Relaxed structures from a DFT study of the etch step *WO2 + *Cl → WO2Cl(g) (the W is an adatom, and takes Cl from the terrace) on W(110) with 0.9 Cl per nm² on its terrace

They can include metastable forms and reference structures, such as a clean host or a free molecule. Learned potentials proposed many of the starting structures, and made any amorphous part.

A slab (1 Cl, 2 O and 65 W atoms), relaxed in r2SCAN+rVV10 with the first 32 atoms held:
68
Lattice="10.9511 0 0 -3.6504 10.3248 0 0 0 22.5" pbc="T T F"
W 0.913 1.291 6
W 3.65 1.291 6
W 6.388 1.291 6
W 9.126 1.291 6
W 0 3.872 6
W 2.738 3.872 6
W 5.475 3.872 6
W 8.213 3.872 6
W -0.913 6.453 6
W 1.825 6.453 6
W 4.563 6.453 6
W 7.301 6.453 6
W -1.825 9.034 6
W 0.913 9.034 6
W 3.65 9.034 6
W 6.388 9.034 6
W 0 0 8.235
W 2.738 0 8.235
W 5.476 0 8.235
W 8.213 0 8.235
W -0.913 2.581 8.235
W 1.825 2.581 8.235
W 4.563 2.581 8.235
W 7.301 2.581 8.235
W -1.825 5.162 8.235
W 0.913 5.162 8.235
W 3.65 5.162 8.235
W 6.388 5.162 8.235
W -2.738 7.744 8.235
W 0 7.744 8.235
W 2.738 7.744 8.235
W 5.475 7.744 8.235
W 2.719 3.845 10.434
W 6.414 9.061 10.438
W 0.919 1.287 10.491
W 3.666 1.285 10.469
W 6.391 1.291 10.468
W 9.123 1.295 10.473
W -0.011 3.872 10.469
W 5.472 3.87 10.478
W 8.189 3.889 10.496
W 7.301 6.448 10.474
W -0.914 6.453 10.47
W 1.824 6.45 10.48
W 4.562 6.452 10.478
W -1.816 9.034 10.49
W 0.937 9.023 10.498
W 3.655 9.035 10.475
W 5.467 0 12.644
W 8.199 0.003 12.621
W 10.893 0.032 12.642
W -0.906 2.581 12.632
W 1.831 2.601 12.603
W 4.576 2.564 12.621
W 7.302 2.569 12.64
W 3.636 5.125 12.607
W -1.811 5.179 12.644
W 0.902 5.168 12.624
W -2.697 7.708 12.633
W 0.043 7.711 12.643
W 5.489 7.767 12.592
W 2.77 0 12.674
W 6.424 5.133 12.959
W 2.718 7.766 12.98
Cl -2.42 9.428 14.55
W 4.577 6.449 14.573
O 6.117 5.361 14.867
O 3.034 7.538 14.879

A slab (1 Cl, 2 O and 65 W atoms), relaxed in r2SCAN+rVV10 with the first 32 atoms held:
68
Lattice="10.9511 0 0 -3.6504 10.3248 0 0 0 22.5" pbc="T T F"
W 0.913 1.291 6
W 3.65 1.291 6
W 6.388 1.291 6
W 9.126 1.291 6
W 0 3.872 6
W 2.738 3.872 6
W 5.475 3.872 6
W 8.213 3.872 6
W -0.913 6.453 6
W 1.825 6.453 6
W 4.563 6.453 6
W 7.301 6.453 6
W -1.825 9.034 6
W 0.913 9.034 6
W 3.65 9.034 6
W 6.388 9.034 6
W 0 0 8.235
W 2.738 0 8.235
W 5.476 0 8.235
W 8.213 0 8.235
W -0.913 2.581 8.235
W 1.825 2.581 8.235
W 4.563 2.581 8.235
W 7.301 2.581 8.235
W -1.825 5.162 8.235
W 0.913 5.162 8.235
W 3.65 5.162 8.235
W 6.388 5.162 8.235
W -2.738 7.744 8.235
W 0 7.744 8.235
W 2.738 7.744 8.235
W 5.475 7.744 8.235
W 0.895 1.258 10.438
W 4.582 6.479 10.434
W 3.655 1.291 10.475
W 6.364 1.308 10.496
W 9.121 1.292 10.474
W 0 3.867 10.475
W 2.739 3.873 10.478
W 5.477 3.876 10.478
W 8.214 3.869 10.468
W -0.894 6.434 10.498
W 7.311 6.44 10.469
W 1.828 6.455 10.48
W -1.822 9.025 10.491
W 0.913 9.035 10.47
W 3.647 9.045 10.47
W 6.394 9.029 10.492
W 10.901 0.044 12.642
W 1.808 2.56 12.59
W 7.313 2.584 12.641
W 10.031 2.595 12.622
W -1.829 5.172 12.644
W 3.681 5.188 12.608
W 6.409 5.156 12.622
W 0.047 7.713 12.644
W 5.459 7.73 12.602
W 2.728 7.752 12.625
W -0.865 10.3 12.635
W 1.813 10.306 12.646
W 4.565 10.319 12.632
W -2.727 7.715 12.674
W 4.603 2.558 12.962
W 0.886 5.175 12.979
W 2.743 3.858 14.573
Cl -2.396 9.46 14.55
O 4.285 2.77 14.868
O 1.204 4.952 14.879

A slab (1 Cl, 2 O and 65 W atoms), relaxed in r2SCAN+rVV10 with the first 32 atoms held:
68
Lattice="10.9511 0 0 -3.6504 10.3248 0 0 0 22.5" pbc="T T F"
W 0.913 1.291 6
W 3.65 1.291 6
W 6.388 1.291 6
W 9.126 1.291 6
W 0 3.872 6
W 2.738 3.872 6
W 5.475 3.872 6
W 8.213 3.872 6
W -0.913 6.453 6
W 1.825 6.453 6
W 4.563 6.453 6
W 7.301 6.453 6
W -1.825 9.034 6
W 0.913 9.034 6
W 3.65 9.034 6
W 6.388 9.034 6
W 0 0 8.235
W 2.738 0 8.235
W 5.476 0 8.235
W 8.213 0 8.235
W -0.913 2.581 8.235
W 1.825 2.581 8.235
W 4.563 2.581 8.235
W 7.301 2.581 8.235
W -1.825 5.162 8.235
W 0.913 5.162 8.235
W 3.65 5.162 8.235
W 6.388 5.162 8.235
W -2.738 7.744 8.235
W 0 7.744 8.235
W 2.738 7.744 8.235
W 5.475 7.744 8.235
W -0.02 3.845 10.429
W 3.672 9.059 10.425
W 0.917 1.281 10.479
W 3.651 1.288 10.471
W 6.382 1.298 10.476
W 9.124 1.29 10.474
W 2.731 3.865 10.477
W 5.451 3.882 10.492
W 8.199 3.876 10.478
W -0.914 6.453 10.485
W 1.825 6.451 10.471
W 4.565 6.453 10.494
W 7.3 6.454 10.489
W -1.792 9.018 10.492
W 0.918 9.033 10.482
W 6.404 9.027 10.487
W -0.002 0.014 12.628
W 2.738 0 12.639
W 5.467 0.014 12.623
W -0.904 2.586 12.611
W 1.849 2.566 12.624
W 4.564 2.571 12.642
W 7.304 2.596 12.638
W -1.793 5.134 12.622
W 0.898 5.132 12.605
W 2.753 7.779 12.596
W 5.433 7.791 12.645
W 4.563 10.32 12.607
W 6.415 5.136 12.677
W -2.715 7.73 12.684
W 3.666 5.114 12.94
W -0.044 7.756 12.971
W 1.849 6.459 14.57
Cl 6.693 6.864 14.564
O 3.405 5.38 14.847
O 0.296 7.53 14.873

A molecule (1 Cl, 2 O and 1 W atoms, net moment 1 μB), relaxed in r2SCAN+rVV10:
4
pbc="F F F"
W -0.028 -0.144 -0.274
O -0.266 -1.596 0.575
O -1.514 0.653 -0.482
Cl 1.808 1.088 0.181

A slab (1 Cl, 2 O and 65 W atoms), relaxed in r2SCAN+rVV10 with the first 32 atoms held:
68
Lattice="10.9511 0 0 -3.6504 10.3248 0 0 0 22.5" pbc="T T F"
W 0.913 1.291 6
W 3.65 1.291 6
W 6.388 1.291 6
W 9.126 1.291 6
W 0 3.872 6
W 2.738 3.872 6
W 5.475 3.872 6
W 8.213 3.872 6
W -0.913 6.453 6
W 1.825 6.453 6
W 4.563 6.453 6
W 7.301 6.453 6
W -1.825 9.034 6
W 0.913 9.034 6
W 3.65 9.034 6
W 6.388 9.034 6
W 0 0 8.235
W 2.738 0 8.235
W 5.476 0 8.235
W 8.213 0 8.235
W -0.913 2.581 8.235
W 1.825 2.581 8.235
W 4.563 2.581 8.235
W 7.301 2.581 8.235
W -1.825 5.162 8.235
W 0.913 5.162 8.235
W 3.65 5.162 8.235
W 6.388 5.162 8.235
W -2.738 7.744 8.235
W 0 7.744 8.235
W 2.738 7.744 8.235
W 5.475 7.744 8.235
W 3.658 9.057 10.447
W 0.913 1.286 10.478
W 3.653 1.291 10.473
W 6.383 1.295 10.474
W 9.126 1.292 10.481
W -0.011 3.861 10.457
W 2.721 3.882 10.489
W 5.461 3.88 10.48
W 8.209 3.872 10.471
W -0.895 6.442 10.485
W 1.839 6.433 10.495
W 4.562 6.463 10.482
W 7.306 6.452 10.468
W -1.822 9.03 10.475
W 0.92 9.029 10.482
W 6.393 9.03 10.481
W 5.467 0.006 12.646
W 1.817 2.571 12.612
W 4.567 2.563 12.635
W 7.293 2.576 12.635
W 10.028 2.569 12.618
W 6.407 5.164 12.626
W 9.109 5.16 12.625
W -2.715 7.745 12.638
W 0.005 7.785 12.644
W 5.494 7.752 12.628
W -3.648 10.321 12.641
W -0.909 10.318 12.637
W 4.552 10.313 12.621
W 2.741 7.756 12.68
W 0.859 5.139 12.78
W 3.726 5.141 12.799
O 3.667 5.276 14.824
O 0.845 5.373 14.769
W 2.312 6.474 14.884
Cl 2.392 8.015 16.54

A slab (1 Cl, 2 O and 65 W atoms), relaxed in r2SCAN+rVV10 with the first 32 atoms held:
68
Lattice="10.9511 0 0 -3.6504 10.3248 0 0 0 22.5" pbc="T T F"
W 0.913 1.291 6
W 3.65 1.291 6
W 6.388 1.291 6
W 9.126 1.291 6
W 0 3.872 6
W 2.738 3.872 6
W 5.475 3.872 6
W 8.213 3.872 6
W -0.913 6.453 6
W 1.825 6.453 6
W 4.563 6.453 6
W 7.301 6.453 6
W -1.825 9.034 6
W 0.913 9.034 6
W 3.65 9.034 6
W 6.388 9.034 6
W 0 0 8.235
W 2.738 0 8.235
W 5.476 0 8.235
W 8.213 0 8.235
W -0.913 2.581 8.235
W 1.825 2.581 8.235
W 4.563 2.581 8.235
W 7.301 2.581 8.235
W -1.825 5.162 8.235
W 0.913 5.162 8.235
W 3.65 5.162 8.235
W 6.388 5.162 8.235
W -2.738 7.744 8.235
W 0 7.744 8.235
W 2.738 7.744 8.235
W 5.475 7.744 8.235
W 0.904 1.293 10.475
W 3.636 1.285 10.464
W 6.358 1.285 10.468
W 9.117 1.297 10.477
W 0.002 3.871 10.468
W 2.755 3.856 10.487
W 5.49 3.862 10.499
W 8.209 3.902 10.468
W 1.83 6.449 10.473
W 4.583 6.442 10.487
W -0.903 6.457 10.479
W 7.301 6.469 10.464
W -1.827 9.035 10.481
W 0.912 9.024 10.48
W 3.652 9.032 10.468
W 6.383 9.041 10.475
W 10.943 0.006 12.643
W -0.908 2.579 12.646
W 1.798 2.57 12.63
W -1.798 5.164 12.605
W 0.913 5.158 12.636
W 3.629 5.178 12.604
W 0 7.744 12.639
W 2.742 7.744 12.636
W -2.74 7.756 12.624
W 5.477 7.773 12.63
W -0.925 10.323 12.624
W 1.833 10.299 12.605
W 4.566 10.321 12.646
W 7.308 2.577 12.663
W 4.518 2.547 12.808
W 6.405 5.216 12.808
O 4.658 2.652 14.827
O 6.354 5.049 14.826
W 6.374 3.237 14.925
Cl 7.674 2.313 16.529

A slab (1 Cl, 2 O and 65 W atoms), relaxed in r2SCAN+rVV10 with the first 32 atoms held:
68
Lattice="10.9511 0 0 -3.6504 10.3248 0 0 0 22.5" pbc="T T F"
W 0.913 1.291 6
W 3.65 1.291 6
W 6.388 1.291 6
W 9.126 1.291 6
W 0 3.872 6
W 2.738 3.872 6
W 5.475 3.872 6
W 8.213 3.872 6
W -0.913 6.453 6
W 1.825 6.453 6
W 4.563 6.453 6
W 7.301 6.453 6
W -1.825 9.034 6
W 0.913 9.034 6
W 3.65 9.034 6
W 6.388 9.034 6
W 0 0 8.235
W 2.738 0 8.235
W 5.476 0 8.235
W 8.213 0 8.235
W -0.913 2.581 8.235
W 1.825 2.581 8.235
W 4.563 2.581 8.235
W 7.301 2.581 8.235
W -1.825 5.162 8.235
W 0.913 5.162 8.235
W 3.65 5.162 8.235
W 6.388 5.162 8.235
W -2.738 7.744 8.235
W 0 7.744 8.235
W 2.738 7.744 8.235
W 5.475 7.744 8.235
W 7.322 6.49 10.422
W 0.904 1.295 10.481
W 3.643 1.277 10.465
W 6.381 1.289 10.483
W 9.1 1.303 10.49
W -0.003 3.872 10.467
W 2.744 3.874 10.493
W 5.478 3.851 10.489
W 8.208 3.877 10.484
W 1.842 6.441 10.486
W 4.574 6.45 10.486
W -0.901 6.451 10.475
W -1.822 9.042 10.483
W 0.915 9.027 10.48
W 3.651 9.029 10.477
W 6.38 9.047 10.477
W 4.531 2.528 12.637
W 1.763 2.561 12.62
W 10.021 2.586 12.638
W 0.907 5.144 12.638
W -1.798 5.17 12.632
W 6.445 5.237 12.605
W -2.74 7.75 12.607
W 0.008 7.739 12.642
W 2.749 7.708 12.642
W 5.463 7.762 12.646
W -0.917 10.314 12.631
W 1.812 10.322 12.623
W 4.547 10.311 12.641
W 7.291 10.319 12.642
W 3.633 5.136 12.76
W 7.321 2.563 12.857
O 4.025 3.814 14.404
O 7.004 2.758 14.829
W 5.84 4.168 14.763
Cl 6.187 5.638 16.447
